Relaxed structures: Cmcm CrB(010) on I-4 Cu2ZnSnSe4(100)

8 cells of CrB(010) on 1 of Cu2ZnSnSe4(100), with [100] along [010]; the film is strained by −2.2% and −2.3% in the plane and +1.3% along its normal. The learned potential PET-MAD placed the film on the substrate, for up to three pairs of terminations. DFT then relaxed up to 6 Å on each side of the interface, with the rest of the substrate held and the rest of the film rigid, and the same atoms of each slab alone.

The interface (48 B, 48 Cr, 16 Cu, 32 Se, 8 Sn and 8 Zn atoms), relaxed in r2SCAN+rVV10:
160
Lattice="5.6784 0 0 0 11.3305 0 0 0 48" pbc="T T F"
Se 0.955 10.595 7
Se 4.841 0.908 7.127
Sn 0.591 3.031 8.21
Zn 2.81 0.097 8.512
Cu 0.47 9.152 8.73
Cu 2.75 5.533 9.373
Se 1.232 7.155 9.796
Se 4.369 4.069 9.906
Se 4.255 9.961 9.882
Se 1.506 1.418 10.08
Zn 5.605 5.606 11.325
Cu 5.67 11.322 11.295
Cu 2.875 2.86 11.372
Sn 2.828 8.493 11.383
Se 4.205 1.359 12.674
Se 1.518 4.307 12.719
Se 1.321 9.972 12.826
Se 4.312 7.024 12.87
Zn 2.839 0 14.192
Sn 0 2.833 14.192
Cu 2.839 5.665 14.192
Cu 0 8.498 14.192
Se 1.366 7.024 15.514
Se 4.357 9.972 15.558
Se 1.473 1.359 15.71
Se 4.161 4.307 15.665
Cu 0 0 17.031
Cu 2.839 2.833 17.031
Zn 0 5.665 17.031
Sn 2.839 8.498 17.031
Se 4.205 1.359 18.353
Se 1.518 4.307 18.398
Se 4.312 7.024 18.549
Se 1.321 9.972 18.504
Zn 2.839 0 19.87
Sn 0 2.833 19.87
Cu 2.839 5.665 19.87
Cu 0 8.498 19.87
Se 1.366 7.024 21.192
Se 4.357 9.972 21.237
Se 4.161 4.307 21.343
Se 1.473 1.359 21.388
Cu 0 0 22.71
Cu 2.839 2.833 22.71
Zn 0 5.665 22.71
Sn 2.839 8.498 22.71
Se 4.205 1.359 24.031
Se 1.518 4.307 24.076
Se 4.338 7.043 24.22
Se 1.341 9.996 24.158
Cu 2.879 5.649 25.541
Sn 0.031 2.772 25.558
Cu 0.057 8.466 25.564
Zn 2.924 11.231 25.613
Se 1.705 7.383 26.908
Se 4.386 9.891 26.916
Se 1.73 1.508 27.003
Se 4.142 4.197 27.008
Zn 5.551 6.046 27.238
Sn 1.461 9.441 29.06
Cu 1.346 0.904 29.232
Cu 4.26 9.678 29.248
Se 1.418 4.072 29.393
Se 4.288 6.778 29.373
Cr 0.041 2.59 30.997
Cr 2.822 2.585 30.998
Cr 0.005 5.388 31.009
Cr 2.86 5.385 31.001
Cr 2.88 8.171 31.012
Cr 5.663 8.171 31
Cr 0.006 11.03 31.004
Cr 2.853 11.036 30.995
B 1.428 1.131 31.492
B 4.271 1.149 31.473
B 4.268 9.619 31.547
B 4.269 3.968 31.575
B 1.432 6.794 31.596
B 1.433 9.607 31.597
B 1.432 3.983 31.691
B 4.271 6.783 31.726
B 1.432 2.522 32.588
B 4.27 2.531 32.572
B 1.433 5.389 32.638
B 4.27 5.357 32.643
B 1.432 8.212 32.605
B 4.271 8.235 32.632
B 1.432 11.056 32.566
B 4.268 11.055 32.573
Cr 0.006 1.125 33.252
Cr 2.855 1.127 33.253
Cr 2.864 3.946 33.278
Cr 5.677 3.947 33.278
Cr 0.025 6.798 33.293
Cr 2.838 6.798 33.294
Cr 0.011 9.639 33.261
Cr 2.851 9.64 33.262
Cr 1.431 2.543 34.877
Cr 4.27 2.541 34.882
Cr 1.431 5.376 34.895
Cr 4.27 5.377 34.898
Cr 1.431 8.214 34.89
Cr 4.27 8.214 34.892
Cr 1.431 11.045 34.875
Cr 4.271 11.047 34.876
B 0.011 1.13 35.534
B 2.851 1.13 35.534
B 0.011 3.962 35.534
B 2.851 3.962 35.534
B 0.011 6.795 35.534
B 2.851 6.795 35.534
B 0.011 9.627 35.534
B 2.851 9.627 35.534
B 0.011 2.546 36.558
B 2.85 2.546 36.558
B 0.011 5.378 36.558
B 2.85 5.378 36.558
B 0.011 8.211 36.558
B 2.85 8.211 36.558
B 0.011 11.044 36.558
B 2.85 11.044 36.558
Cr 1.432 1.13 37.195
Cr 4.271 1.13 37.195
Cr 1.432 3.963 37.195
Cr 4.271 3.963 37.195
Cr 1.432 6.796 37.195
Cr 4.271 6.796 37.195
Cr 1.432 9.628 37.195
Cr 4.271 9.628 37.195
Cr 0.012 2.546 38.804
Cr 2.851 2.546 38.804
Cr 0.012 5.379 38.804
Cr 2.851 5.379 38.804
Cr 0.012 8.211 38.804
Cr 2.851 8.211 38.804
Cr 0.012 11.044 38.804
Cr 2.851 11.044 38.804
B 1.431 1.129 39.473
B 4.27 1.129 39.473
B 1.431 3.962 39.473
B 4.27 3.962 39.473
B 1.431 6.795 39.473
B 4.27 6.795 39.473
B 1.431 9.627 39.473
B 4.27 9.627 39.473
B 1.432 2.546 40.565
B 4.271 2.546 40.565
B 1.432 5.378 40.565
B 4.271 5.378 40.565
B 1.432 8.211 40.565
B 4.271 8.211 40.565
B 1.432 11.043 40.565
B 4.271 11.043 40.565
Cr 0.012 1.13 41.015
Cr 2.851 1.13 41.015
Cr 0.012 3.963 41.015
Cr 2.851 3.963 41.015
Cr 0.012 6.795 41.015
Cr 2.851 6.795 41.015
Cr 0.012 9.628 41.015
Cr 2.851 9.628 41.015

The strained slab of Cmcm CrB(010) alone (48 B and 48 Cr atoms), relaxed in r2SCAN+rVV10:
96
Lattice="5.6784 0 0 0 11.3305 0 0 0 23.04" pbc="T T F"
Cr 0.013 2.554 6.543
Cr 2.853 2.553 6.543
Cr 0.013 5.386 6.543
Cr 2.853 5.386 6.543
Cr 0.013 8.219 6.543
Cr 2.852 8.219 6.543
Cr 0.013 11.051 6.543
Cr 2.853 11.051 6.543
B 1.433 1.137 7.002
B 4.272 1.137 7.003
B 1.433 3.97 7.002
B 4.272 3.97 7.001
B 1.433 6.803 7.002
B 4.272 6.803 7.002
B 1.433 9.635 7.001
B 4.272 9.635 7.002
B 1.433 2.554 8.064
B 4.272 2.554 8.064
B 1.433 5.386 8.063
B 4.272 5.386 8.064
B 1.433 8.219 8.063
B 4.272 8.219 8.063
B 1.433 11.051 8.063
B 4.272 11.051 8.063
Cr 0.013 1.137 8.752
Cr 2.852 1.137 8.752
Cr 0.013 3.97 8.752
Cr 2.852 3.97 8.752
Cr 0.013 6.803 8.753
Cr 2.852 6.803 8.752
Cr 0.013 9.635 8.752
Cr 2.853 9.635 8.752
Cr 1.433 2.553 10.361
Cr 4.272 2.554 10.361
Cr 1.433 5.386 10.361
Cr 4.272 5.386 10.361
Cr 1.433 8.219 10.361
Cr 4.272 8.219 10.361
Cr 1.433 11.051 10.361
Cr 4.272 11.051 10.361
B 0.013 1.137 11.009
B 2.852 1.137 11.009
B 0.013 3.97 11.009
B 2.852 3.97 11.009
B 0.013 6.802 11.009
B 2.852 6.802 11.009
B 0.013 9.635 11.009
B 2.852 9.635 11.009
B 0.013 2.553 12.033
B 2.852 2.553 12.033
B 0.013 5.386 12.033
B 2.852 5.386 12.033
B 0.013 8.219 12.033
B 2.852 8.219 12.033
B 0.013 11.051 12.033
B 2.852 11.051 12.033
Cr 1.434 1.138 12.67
Cr 4.273 1.138 12.67
Cr 1.434 3.97 12.67
Cr 4.273 3.97 12.67
Cr 1.434 6.803 12.67
Cr 4.273 6.803 12.67
Cr 1.434 9.636 12.67
Cr 4.273 9.636 12.67
Cr 0.014 2.554 14.279
Cr 2.853 2.554 14.279
Cr 0.014 5.386 14.279
Cr 2.853 5.386 14.279
Cr 0.014 8.219 14.279
Cr 2.853 8.219 14.279
Cr 0.014 11.051 14.279
Cr 2.853 11.051 14.279
B 1.432 1.137 14.948
B 4.272 1.137 14.948
B 1.432 3.97 14.948
B 4.272 3.97 14.948
B 1.432 6.802 14.948
B 4.272 6.802 14.948
B 1.432 9.635 14.948
B 4.272 9.635 14.948
B 1.434 2.553 16.04
B 4.273 2.553 16.04
B 1.434 5.386 16.04
B 4.273 5.386 16.04
B 1.434 8.218 16.04
B 4.273 8.218 16.04
B 1.434 11.051 16.04
B 4.273 11.051 16.04
Cr 0.014 1.137 16.49
Cr 2.853 1.137 16.49
Cr 0.014 3.97 16.49
Cr 2.853 3.97 16.49
Cr 0.014 6.803 16.49
Cr 2.853 6.803 16.49
Cr 0.014 9.635 16.49
Cr 2.853 9.635 16.49

The interface (48 B, 48 Cr, 16 Cu, 32 Se, 8 Sn and 8 Zn atoms), relaxed in r2SCAN+rVV10:
160
Lattice="5.6784 0 0 0 11.3305 0 0 0 48" pbc="T T F"
Se 1.311 4.441 6.976
Se 4.395 1.289 7.053
Sn 0.035 2.936 8.439
Zn 3.072 0.709 8.824
Cu 2.566 5.009 8.766
Cu 0.001 8.505 9.675
Se 1.52 6.89 9.972
Se 4.139 10.083 10.016
Se 1.338 1.431 10.208
Se 4.228 4.235 10.176
Cu 2.819 2.809 11.509
Zn 5.675 5.664 11.516
Cu 5.63 11.252 11.51
Sn 2.82 8.485 11.551
Se 4.205 1.359 12.858
Se 1.518 4.307 12.902
Se 1.321 9.972 13.009
Se 4.312 7.024 13.054
Zn 2.839 0 14.375
Sn 0 2.833 14.375
Cu 2.839 5.665 14.375
Cu 0 8.498 14.375
Se 1.366 7.024 15.697
Se 4.357 9.972 15.742
Se 4.161 4.307 15.848
Se 1.473 1.359 15.893
Cu 0 0 17.215
Cu 2.839 2.833 17.215
Zn 0 5.665 17.215
Sn 2.839 8.498 17.215
Se 4.205 1.359 18.536
Se 1.518 4.307 18.581
Se 4.312 7.024 18.732
Se 1.321 9.972 18.687
Zn 2.839 0 20.054
Sn 0 2.833 20.054
Cu 2.839 5.665 20.054
Cu 0 8.498 20.054
Se 1.366 7.024 21.375
Se 4.357 9.972 21.42
Se 4.161 4.307 21.527
Se 1.473 1.359 21.571
Cu 0 0 22.893
Cu 2.839 2.833 22.893
Zn 0 5.665 22.893
Sn 2.839 8.498 22.893
Se 4.205 1.359 24.214
Se 1.518 4.307 24.259
Se 1.216 9.933 24.349
Se 4.353 7.016 24.409
Cu 2.54 6.01 25.485
Zn 2.704 0.178 25.608
Sn 5.249 3.235 25.86
Cu 0.103 8.424 25.868
Se 3.799 9.598 26.641
Se 1.275 1.44 27.194
Se 1.326 6.788 27.31
Cu 5.626 10.842 27.342
Sn 1.769 9.204 28.469
Se 4.221 3.856 29.024
Cu 1.617 2.514 29.336
Zn 1.431 5.305 29.288
Se 4.434 7.838 29.44
Se 4.402 11.216 29.481
Cr 0.065 3.888 31.007
Cr 2.975 3.894 31.03
Cr 0.047 9.539 30.961
Cr 3.021 9.537 30.964
Cr 0.097 1.042 31.112
Cr 2.976 1.041 31.107
Cr 0.093 6.737 31.139
Cr 2.979 6.728 31.116
B 1.529 2.477 31.569
B 1.528 5.303 31.627
B 1.54 8.136 31.61
B 1.537 10.959 31.601
B 4.372 2.464 31.693
B 4.374 5.31 31.692
B 4.372 8.142 31.776
B 4.375 10.959 31.779
B 1.525 3.88 32.635
B 1.536 9.55 32.594
B 1.537 1.061 32.661
B 4.372 1.062 32.717
B 4.371 3.887 32.675
B 1.539 6.715 32.68
B 4.37 6.71 32.728
B 4.375 9.55 32.715
Cr 0.127 2.479 33.344
Cr 2.939 2.481 33.344
Cr 0.124 5.287 33.35
Cr 2.941 5.287 33.349
Cr 0.141 8.143 33.35
Cr 2.931 8.145 33.347
Cr 0.143 10.961 33.344
Cr 2.93 10.959 33.343
Cr 1.534 9.552 34.949
Cr 1.532 1.054 34.957
Cr 4.373 1.053 34.967
Cr 1.533 3.885 34.957
Cr 4.371 3.884 34.957
Cr 1.533 6.719 34.962
Cr 4.373 6.72 34.969
Cr 4.374 9.553 34.969
B 0.114 2.47 35.609
B 2.953 2.47 35.609
B 0.114 5.302 35.609
B 2.953 5.302 35.609
B 0.114 8.135 35.609
B 2.953 8.135 35.609
B 0.114 10.967 35.609
B 2.953 10.967 35.609
B 0.114 1.053 36.633
B 2.953 1.053 36.633
B 0.114 3.886 36.633
B 2.953 3.886 36.633
B 0.114 6.719 36.633
B 2.953 6.719 36.633
B 0.114 9.551 36.633
B 2.953 9.551 36.633
Cr 1.535 2.47 37.27
Cr 4.374 2.47 37.27
Cr 1.535 5.303 37.27
Cr 4.374 5.303 37.27
Cr 1.535 8.136 37.27
Cr 4.374 8.136 37.27
Cr 1.535 10.968 37.27
Cr 4.374 10.968 37.27
Cr 0.115 1.053 38.879
Cr 2.954 1.053 38.879
Cr 0.115 3.886 38.879
Cr 2.954 3.886 38.879
Cr 0.115 6.719 38.879
Cr 2.954 6.719 38.879
Cr 0.115 9.551 38.879
Cr 2.954 9.551 38.879
B 1.533 2.47 39.547
B 4.373 2.47 39.547
B 1.533 5.302 39.547
B 4.373 5.302 39.547
B 1.533 8.135 39.547
B 4.373 8.135 39.547
B 1.533 10.967 39.547
B 4.373 10.967 39.547
B 1.535 1.053 40.64
B 4.374 1.053 40.64
B 1.535 3.886 40.64
B 4.374 3.886 40.64
B 1.535 6.718 40.64
B 4.374 6.718 40.64
B 1.535 9.551 40.64
B 4.374 9.551 40.64
Cr 0.114 2.47 41.09
Cr 2.954 2.47 41.09
Cr 0.114 5.303 41.09
Cr 2.954 5.303 41.09
Cr 0.114 8.135 41.09
Cr 2.954 8.135 41.09
Cr 0.114 10.968 41.09
Cr 2.954 10.968 41.09

The interface (48 B, 48 Cr, 16 Cu, 32 Se, 8 Sn and 8 Zn atoms), relaxed in r2SCAN+rVV10:
160
Lattice="5.6784 0 0 0 11.3305 0 0 0 48" pbc="T T F"
Se 0.955 10.595 7.003
Se 4.841 0.908 7.13
Sn 0.591 3.031 8.213
Zn 2.81 0.097 8.515
Cu 0.47 9.152 8.734
Cu 2.75 5.533 9.376
Se 1.232 7.155 9.799
Se 4.369 4.069 9.909
Se 4.255 9.961 9.886
Se 1.506 1.418 10.083
Zn 5.605 5.606 11.328
Cu 5.67 11.322 11.298
Cu 2.875 2.86 11.375
Sn 2.828 8.493 11.386
Se 4.205 1.359 12.678
Se 1.518 4.307 12.722
Se 1.321 9.972 12.829
Se 4.312 7.024 12.874
Zn 2.839 0 14.195
Sn 0 2.833 14.195
Cu 2.839 5.665 14.195
Cu 0 8.498 14.195
Se 1.366 7.024 15.517
Se 4.357 9.972 15.562
Se 1.473 1.359 15.713
Se 4.161 4.307 15.668
Cu 0 0 17.035
Cu 2.839 2.833 17.035
Zn 0 5.665 17.035
Sn 2.839 8.498 17.035
Se 4.205 1.359 18.356
Se 1.518 4.307 18.401
Se 1.321 9.972 18.508
Se 4.312 7.024 18.552
Zn 2.839 0 19.874
Sn 0 2.833 19.874
Cu 2.839 5.665 19.874
Cu 0 8.498 19.874
Se 1.366 7.024 21.195
Se 4.357 9.972 21.24
Se 4.161 4.307 21.347
Se 1.473 1.359 21.391
Cu 0 0 22.713
Cu 2.839 2.833 22.713
Zn 0 5.665 22.713
Sn 2.839 8.498 22.713
Se 4.205 1.359 24.035
Se 1.518 4.307 24.079
Se 4.403 7.115 24.223
Se 1.373 10.063 24.205
Cu 2.953 5.657 25.433
Sn 0.116 2.697 25.532
Zn 2.943 0.013 25.65
Cu 5.596 8.723 25.635
Se 1.595 7.276 26.613
Se 4.056 4.048 26.888
Se 1.52 1.33 27.244
Se 4.304 10.079 27.201
Zn 5.623 5.783 27.262
Sn 1.912 9.346 28.508
Cu 3.052 2.7 28.831
Cu 0.114 11.327 28.816
Se 1.416 4.538 28.982
Se 4.421 7.094 29.042
B 0.144 1.466 30.493
B 3.017 1.46 30.499
B 0.106 4.308 30.514
B 0.2 7.126 30.526
B 0.152 9.969 30.53
B 3.042 4.31 30.552
B 2.977 7.117 30.555
B 3.034 9.969 30.641
Cr 1.583 0.05 31.03
Cr 1.573 2.892 31.048
Cr 4.429 0.053 31.073
Cr 4.411 2.872 31.093
Cr 1.587 5.722 31.12
Cr 4.413 5.718 31.134
Cr 4.445 8.544 31.115
Cr 1.609 8.553 31.054
Cr 0.171 1.475 32.703
Cr 2.998 1.476 32.699
Cr 0.171 4.306 32.721
Cr 3.003 4.305 32.742
Cr 0.159 7.131 32.74
Cr 0.163 9.964 32.723
Cr 3.008 9.963 32.746
Cr 3.009 7.128 32.751
B 1.586 0.052 33.339
B 4.424 0.056 33.347
B 1.586 2.885 33.349
B 4.425 2.884 33.352
B 1.585 5.72 33.378
B 4.424 5.716 33.38
B 1.586 8.553 33.356
B 4.425 8.555 33.376
B 1.585 1.467 34.372
B 4.425 1.47 34.371
B 1.584 4.297 34.387
B 4.424 4.297 34.392
B 1.585 7.139 34.394
B 4.425 7.136 34.396
B 1.585 9.972 34.382
B 4.425 9.975 34.392
Cr 0.165 0.059 35.018
Cr 3.006 0.061 35.023
Cr 0.166 2.882 35.023
Cr 3.004 2.879 35.023
Cr 0.167 5.716 35.029
Cr 3.003 5.718 35.034
Cr 0.167 8.557 35.028
Cr 3.004 8.554 35.031
Cr 1.585 1.47 36.662
Cr 4.425 1.47 36.662
Cr 1.585 4.303 36.662
Cr 4.425 4.303 36.662
Cr 1.585 7.135 36.662
Cr 4.425 7.135 36.662
Cr 1.585 9.968 36.662
Cr 4.425 9.968 36.662
B 0.165 0.054 37.292
B 3.005 0.054 37.292
B 0.165 2.886 37.292
B 3.005 2.886 37.292
B 0.165 5.719 37.292
B 3.005 5.719 37.292
B 0.165 8.552 37.292
B 3.005 8.552 37.292
B 0.165 1.47 38.347
B 3.004 1.47 38.347
B 0.165 4.302 38.347
B 3.004 4.302 38.347
B 0.165 7.135 38.347
B 3.004 7.135 38.347
B 0.165 9.967 38.347
B 3.004 9.967 38.347
Cr 1.585 0.053 38.927
Cr 4.425 0.053 38.927
Cr 1.585 2.886 38.927
Cr 4.425 2.886 38.927
Cr 1.585 5.718 38.927
Cr 4.425 5.718 38.927
Cr 1.585 8.551 38.927
Cr 4.425 8.551 38.927
Cr 0.167 1.471 40.626
Cr 3.006 1.471 40.626
Cr 0.167 4.304 40.626
Cr 3.006 4.304 40.626
Cr 0.167 7.136 40.626
Cr 3.006 7.136 40.626
Cr 0.167 9.969 40.626
Cr 3.006 9.969 40.626
B 1.586 0.055 41.037
B 4.425 0.055 41.037
B 1.586 2.887 41.037
B 4.425 2.887 41.037
B 1.586 5.72 41.037
B 4.425 5.72 41.037
B 1.586 8.553 41.037
B 4.425 8.553 41.037

The strained slab of Cmcm CrB(010) alone (48 B and 48 Cr atoms), relaxed in r2SCAN+rVV10:
96
Lattice="5.6784 0 0 0 11.3305 0 0 0 24" pbc="T T F"
B 0.154 1.497 6.748
B 2.993 1.497 6.747
B 0.154 4.33 6.747
B 2.993 4.33 6.747
B 0.154 7.162 6.747
B 2.993 7.162 6.747
B 0.154 9.995 6.747
B 2.993 9.995 6.747
Cr 1.573 0.081 7.213
Cr 4.412 0.081 7.213
Cr 1.573 2.914 7.213
Cr 4.412 2.914 7.213
Cr 1.573 5.746 7.213
Cr 4.412 5.746 7.213
Cr 1.573 8.579 7.213
Cr 4.412 8.579 7.213
Cr 0.154 1.497 8.882
Cr 2.993 1.497 8.882
Cr 0.154 4.33 8.882
Cr 2.993 4.33 8.882
Cr 0.154 7.162 8.882
Cr 2.993 7.162 8.882
Cr 0.154 9.995 8.882
Cr 2.993 9.995 8.882
B 1.573 0.081 9.507
B 4.412 0.081 9.507
B 1.573 2.913 9.507
B 4.412 2.913 9.508
B 1.573 5.746 9.507
B 4.412 5.746 9.508
B 1.573 8.579 9.508
B 4.412 8.579 9.508
B 1.573 1.497 10.539
B 4.412 1.497 10.539
B 1.573 4.33 10.539
B 4.412 4.33 10.539
B 1.573 7.162 10.539
B 4.413 7.162 10.539
B 1.573 9.995 10.539
B 4.413 9.995 10.539
Cr 0.154 0.081 11.177
Cr 2.993 0.081 11.177
Cr 0.154 2.913 11.177
Cr 2.993 2.913 11.177
Cr 0.154 5.746 11.177
Cr 2.993 5.746 11.177
Cr 0.154 8.579 11.177
Cr 2.993 8.579 11.177
Cr 1.574 1.497 12.814
Cr 4.413 1.497 12.814
Cr 1.574 4.33 12.814
Cr 4.413 4.33 12.814
Cr 1.574 7.162 12.814
Cr 4.413 7.162 12.814
Cr 1.574 9.995 12.814
Cr 4.413 9.995 12.814
B 0.153 0.081 13.444
B 2.993 0.081 13.444
B 0.153 2.913 13.444
B 2.993 2.913 13.444
B 0.153 5.746 13.444
B 2.993 5.746 13.444
B 0.153 8.579 13.444
B 2.993 8.579 13.444
B 0.153 1.497 14.499
B 2.992 1.497 14.499
B 0.153 4.329 14.499
B 2.992 4.329 14.499
B 0.153 7.162 14.499
B 2.992 7.162 14.499
B 0.153 9.995 14.499
B 2.992 9.995 14.499
Cr 1.574 0.08 15.079
Cr 4.413 0.08 15.079
Cr 1.574 2.913 15.079
Cr 4.413 2.913 15.079
Cr 1.574 5.745 15.079
Cr 4.413 5.745 15.079
Cr 1.574 8.578 15.079
Cr 4.413 8.578 15.079
Cr 0.155 1.498 16.778
Cr 2.994 1.498 16.778
Cr 0.155 4.331 16.778
Cr 2.994 4.331 16.778
Cr 0.155 7.164 16.778
Cr 2.994 7.164 16.778
Cr 0.155 9.996 16.778
Cr 2.994 9.996 16.778
B 1.574 0.082 17.189
B 4.413 0.082 17.189
B 1.574 2.915 17.189
B 4.413 2.915 17.189
B 1.574 5.747 17.189
B 4.413 5.747 17.189
B 1.574 8.58 17.189
B 4.413 8.58 17.189
